Relaxed surfaces of CaCo2O4 (P21/m)

Miller indices refer to the conventional cell with roughly a = 4.9 Å, b = 5.7 Å, c = 5.7 Å, beta = 106.8°. A slab's termination, or an adsorbate's site, needn't be the most stable one. Unless it was free, the lattice is the bulk crystal's, which may come from another functional.

A (201) slab (12 Ca, 24 Co and 48 O atoms), relaxed in r2SCAN+rVV10:
84
Lattice="5.6356 0 0 0 13.3472 0 0 0 25.2014" pbc="T T F"
Ca 1.409 0.59 7.554
O 1.409 11.72 7.628
O 4.227 11.708 7.615
O 0.019 2.499 7.743
O 2.799 2.499 7.743
O 2.826 5.056 7.734
O 5.628 5.056 7.734
O 1.409 9.219 7.745
Co 1.409 3.799 7.757
Co 4.227 3.803 7.801
O 4.227 9.196 7.775
Co 0.012 10.499 7.763
Co 2.806 10.499 7.763
Ca 4.227 6.883 7.851
Ca 1.409 5.876 9.456
O 1.409 3.568 9.578
O 4.227 3.576 9.598
Co 1.409 8.961 9.605
O 0.017 10.281 9.609
O 2.8 10.281 9.609
O 1.409 1.029 9.718
Co 0.003 2.316 9.664
Co 2.815 2.316 9.664
O 2.847 7.686 9.679
O 5.607 7.686 9.679
Co 4.227 9.015 9.675
O 4.227 1.068 9.763
Ca 4.227 12.164 9.782
Ca 1.409 11.048 11.443
O 1.409 8.784 11.524
Co 1.409 0.816 11.595
O 0.017 2.158 11.597
O 2.8 2.158 11.597
Co 0 7.528 11.611
Co 2.818 7.528 11.611
O 4.227 8.817 11.555
Co 4.227 0.879 11.66
O 1.409 6.238 11.673
O 4.227 6.266 11.713
O 2.836 12.896 11.659
O 5.617 12.896 11.659
Ca 4.227 4.01 11.812
Ca 1.409 2.909 13.389
O 1.409 0.653 13.488
O 4.227 0.681 13.528
Co 1.409 6.04 13.542
O 0.018 7.371 13.543
O 2.8 7.371 13.543
O 2.835 4.761 13.605
O 5.618 4.761 13.605
Co 4.227 6.103 13.607
O 1.409 11.449 13.646
Co 0 12.738 13.591
Co 2.818 12.738 13.591
O 4.227 11.482 13.678
Ca 4.227 9.218 13.759
O 1.409 5.852 15.438
Ca 1.409 8.102 15.42
Co 2.821 4.603 15.537
Co 5.632 4.603 15.537
O 4.227 5.89 15.484
Co 1.409 11.251 15.526
O 0.029 12.58 15.522
O 2.789 12.58 15.522
O 1.409 3.343 15.603
O 4.227 3.351 15.623
O 2.835 9.985 15.592
O 5.618 9.985 15.592
Co 4.227 11.305 15.597
Ca 4.227 1.043 15.745
Ca 1.409 0.036 17.35
Co 1.409 3.116 17.4
Co 4.227 3.12 17.444
Co 2.83 9.768 17.439
Co 5.623 9.768 17.439
O 1.409 11.071 17.427
O 0.008 1.863 17.467
O 2.81 1.863 17.467
O 2.837 4.42 17.458
O 5.616 4.42 17.458
O 4.227 11.047 17.457
Ca 4.227 6.329 17.647
O 4.227 8.546 17.574
O 1.409 8.558 17.586

A (12-2) slab (12 Ca, 24 Co and 48 O atoms), relaxed in r2SCAN+rVV10:
84
Lattice="7.9273 0 0 2.0334 9.6238 0 0 0 25.4156" pbc="T T F"
Ca 4.563 1.305 7.619
O 0.166 0.082 7.846
O 5.218 5.019 7.778
O 2.304 1.44 7.897
O 6.537 2.493 7.911
O 8.713 3.777 7.932
Co 6.934 4.383 7.944
O 7.361 6.269 7.916
Co 5.532 6.823 7.892
O 3.69 7.328 7.897
O 5.879 8.746 7.864
Co 0.437 1.935 7.969
Co 3.976 9.179 7.966
Ca 9.32 7.645 8.13
Ca 3.676 5.457 9.342
O 5.67 6.922 9.733
O 4.393 1.067 9.848
Co 2.545 1.583 9.792
O 0.695 2.064 9.798
Co 1.043 3.96 9.796
O 7.146 4.508 9.767
O 1.411 5.856 9.81
Co 7.49 6.354 9.819
O 7.874 8.213 9.843
Co 6.066 8.791 9.787
O 4.267 9.337 9.758
O 2.875 3.421 9.85
Ca 6.345 2.444 10.202
Ca 0.72 0.228 11.378
O 2.665 1.643 11.72
Co 3.053 3.543 11.742
O 1.246 4.104 11.691
Co 1.617 5.97 11.714
O 7.678 6.461 11.738
Co 8.054 8.351 11.729
O 6.218 8.875 11.689
O 6.375 0.631 11.75
Co 4.504 1.11 11.77
O 4.857 2.979 11.811
O 3.448 5.428 11.761
O 1.958 7.816 11.772
Ca 5.377 6.812 12.07
Ca 7.732 4.661 13.345
Co 6.572 0.739 13.645
O 3.224 3.657 13.643
O 8.252 8.494 13.604
O 0.484 0.206 13.696
O 4.701 1.218 13.665
O 6.892 2.598 13.726
Co 5.055 3.122 13.687
O 5.431 5.012 13.678
Co 3.565 5.503 13.701
O 1.734 6.045 13.654
O 3.936 7.369 13.724
Co 2.129 7.93 13.673
Ca 2.428 1.621 14.037
Ca 6.764 9.029 15.213
Co 0.604 0.266 15.624
O 6.683 0.782 15.568
Co 7.043 2.682 15.628
O 5.236 3.26 15.572
Co 5.619 5.119 15.597
O 3.771 5.616 15.605
O 5.964 6.965 15.649
Co 4.138 7.512 15.62
O 2.307 8.052 15.565
O 4.487 9.409 15.618
O 0.915 2.136 15.657
O 7.439 4.551 15.682
Ca 1.505 6.015 16.073
Ca 3.789 3.828 17.286
Co 1.206 2.294 17.449
Co 4.745 9.538 17.447
O 0.844 0.409 17.518
O 1.492 4.145 17.519
Co 7.577 4.65 17.524
O 5.748 5.204 17.5
Co 6.176 7.09 17.471
O 4.396 7.696 17.484
O 6.573 8.98 17.505
O 2.982 1.768 17.569
O 7.23 2.727 17.551
O 7.891 6.454 17.638
Ca 6.513 0.544 17.797

A (100) slab (12 Ca, 24 Co and 48 O atoms), relaxed in r2SCAN+rVV10 with the first 34 atoms held:
84
Lattice="7.9273 0 0 0.0857 7.9268 0 0 0 29.1226" pbc="T T F"
Ca 1.706 0.279 12.211
Ca 5.712 4.243 12.211
O 7.348 0.559 12.657
O 1.451 2.567 12.657
O 3.427 4.522 12.657
O 5.457 6.531 12.657
Co 5.482 0.469 13.131
Co 1.561 4.432 13.131
Co 7.542 2.393 13.17
Co 3.621 6.357 13.17
O 3.645 0.295 13.644
O 5.676 2.303 13.644
O 7.652 4.258 13.644
O 1.755 6.267 13.644
Ca 3.391 2.583 14.09
Ca 7.397 6.546 14.09
O 5.843 0.104 14.965
O 7.876 2.055 14.991
O 1.922 4.067 14.965
O 3.955 6.019 14.991
Co 6.04 1.908 15.501
Co 0.116 3.89 15.501
Co 2.119 5.871 15.501
Co 4.122 7.853 15.501
O 4.204 1.761 16.011
O 6.237 3.712 16.037
O 0.283 5.724 16.011
O 2.316 7.675 16.037
Ca 0.762 1.233 16.912
Ca 4.768 5.197 16.912
O 6.404 1.513 17.358
O 0.507 3.521 17.358
O 2.483 5.476 17.358
O 4.514 7.484 17.358
Ca 6.557 3.388 7.921
O 2.314 1.67 7.974
O 0.394 7.613 7.974
O 4.379 3.513 8.069
O 6.456 5.568 8.069
Co 0.62 1.376 8.5
Co 2.562 3.408 8.489
Co 4.622 5.344 8.543
Co 6.581 7.383 8.489
O 6.566 1.333 8.932
O 0.685 3.357 8.931
O 2.795 5.248 8.944
O 4.738 7.171 8.944
Ca 4.17 1.395 9.271
Ca 0.65 5.754 9.271
O 0.851 1.142 10.294
O 2.851 3.096 10.276
O 4.91 5.054 10.305
O 6.89 7.091 10.276
Co 6.961 0.965 10.796
Co 1.048 2.958 10.796
Co 3.08 4.896 10.801
Co 5.088 6.882 10.801
O 5.135 0.791 11.298
O 7.17 2.769 11.336
O 1.242 4.782 11.296
O 3.27 6.711 11.329
Co 4.558 1.433 17.843
Co 0.623 5.388 17.83
Co 6.612 3.343 17.88
Co 2.68 7.323 17.876
O 4.757 3.238 18.347
O 6.721 5.186 18.319
O 0.805 7.232 18.312
O 2.747 1.263 18.364
Ca 6.353 7.396 18.669
Ca 2.415 3.625 19.035
O 5.001 1.07 19.704
O 0.926 5.122 19.694
O 2.969 7.027 19.696
O 6.951 3.08 19.757
Co 1.146 6.952 20.11
Co 3.096 0.932 20.157
Co 5.057 3 20.172
Co 6.992 4.961 20.157
O 7.246 6.836 20.64
O 1.326 0.777 20.658
O 5.303 4.684 20.681
O 3.368 2.657 20.758
Ca 7.183 1.174 21.052

A (101) slab (16 Ca, 32 Co and 64 O atoms), relaxed in r2SCAN+rVV10 with the first 40 atoms held:
112
Lattice="8.3631 0 0 0 11.2713 0 0 0 27.5548" pbc="T T F"
O 2.127 1.409 11.539
O 2.127 7.045 11.539
Ca 4.325 4.227 11.944
Ca 4.325 9.862 11.944
O 6.069 0.019 12.59
O 6.069 2.799 12.59
O 6.069 5.655 12.59
O 6.069 8.434 12.59
Co 7.324 4.227 12.822
Co 7.324 9.862 12.822
Co 7.368 1.409 12.9
Co 7.368 7.045 12.9
O 0.26 2.837 13.131
O 0.26 5.617 13.131
O 0.26 8.472 13.131
O 0.26 11.252 13.131
Ca 2.004 1.409 13.777
Ca 2.004 7.045 13.777
O 4.223 1.409 14.228
O 4.202 4.227 14.182
O 4.223 7.045 14.228
O 4.202 9.862 14.182
Co 5.47 0 14.427
Co 5.47 2.818 14.427
Co 5.47 5.636 14.427
Co 5.47 8.453 14.427
O 6.717 4.227 14.627
O 6.717 9.862 14.627
O 6.738 1.409 14.673
O 6.738 7.045 14.673
Ca 0.573 4.227 15.078
Ca 0.573 9.862 15.078
O 2.317 0.019 15.724
O 2.317 2.799 15.724
O 2.317 5.655 15.724
O 2.317 8.434 15.724
Co 3.616 1.409 16.033
Co 3.572 4.227 15.955
Co 3.616 7.045 16.033
Co 3.572 9.862 15.955
Ca 1.031 7.045 7.848
O 3.439 4.179 7.947
O 3.298 7.045 7.94
O 3.439 9.91 7.947
O 3.528 1.409 8.011
Co 4.619 5.625 8.204
Co 4.619 8.464 8.204
Co 4.686 2.838 8.3
O 5.874 4.288 8.333
O 5.825 7.045 8.268
O 5.874 9.801 8.333
Co 4.686 11.251 8.3
O 6.095 1.409 8.619
Ca 7.631 3.205 9.011
Ca 7.631 10.884 9.011
O 1.476 0.009 9.489
O 1.476 2.809 9.489
O 1.467 5.645 9.471
O 1.467 8.445 9.471
Co 2.728 1.409 9.722
Co 2.712 4.221 9.683
Co 2.712 9.868 9.683
Co 2.772 7.045 9.779
O 3.999 2.847 10.025
O 4.025 5.622 9.971
O 4.025 8.467 9.971
O 3.999 11.242 10.025
Ca 5.857 7.045 10.512
Ca 5.56 1.409 10.833
O 7.93 1.409 11.031
O 7.958 4.213 11.034
O 7.958 9.876 11.034
O 7.995 7.045 11.097
Co 0.879 2.824 11.297
Co 0.857 5.629 11.285
Co 0.857 8.46 11.285
Co 0.879 11.265 11.297
O 2.106 4.227 11.514
O 2.106 9.862 11.514
O 4.865 2.841 16.258
O 4.869 5.606 16.259
O 4.869 8.483 16.259
O 4.865 11.248 16.258
Ca 6.565 1.409 16.905
Ca 6.602 7.045 16.901
O 0.472 4.21 17.315
O 0.494 7.045 17.338
O 0.472 9.879 17.315
O 0.469 1.409 17.354
Co 1.71 2.823 17.562
Co 1.739 5.652 17.587
Co 1.739 8.437 17.587
Co 1.71 11.266 17.562
O 2.999 1.409 17.838
O 2.983 4.207 17.78
O 2.982 7.045 17.799
O 2.983 9.882 17.78
Ca 5.261 4.282 18.176
Ca 5.261 9.807 18.176
O 6.887 0.016 18.792
O 6.887 2.801 18.792
O 6.938 5.64 18.76
O 6.938 8.449 18.76
Co 8.154 4.257 18.994
Co 8.154 9.832 18.994
Co 8.117 1.409 19.053
Co 8.204 7.045 19.052
O 1.008 5.622 19.341
O 1.008 8.467 19.341
O 1.027 0.002 19.397
O 1.027 2.816 19.397
Ca 2.549 1.409 19.936
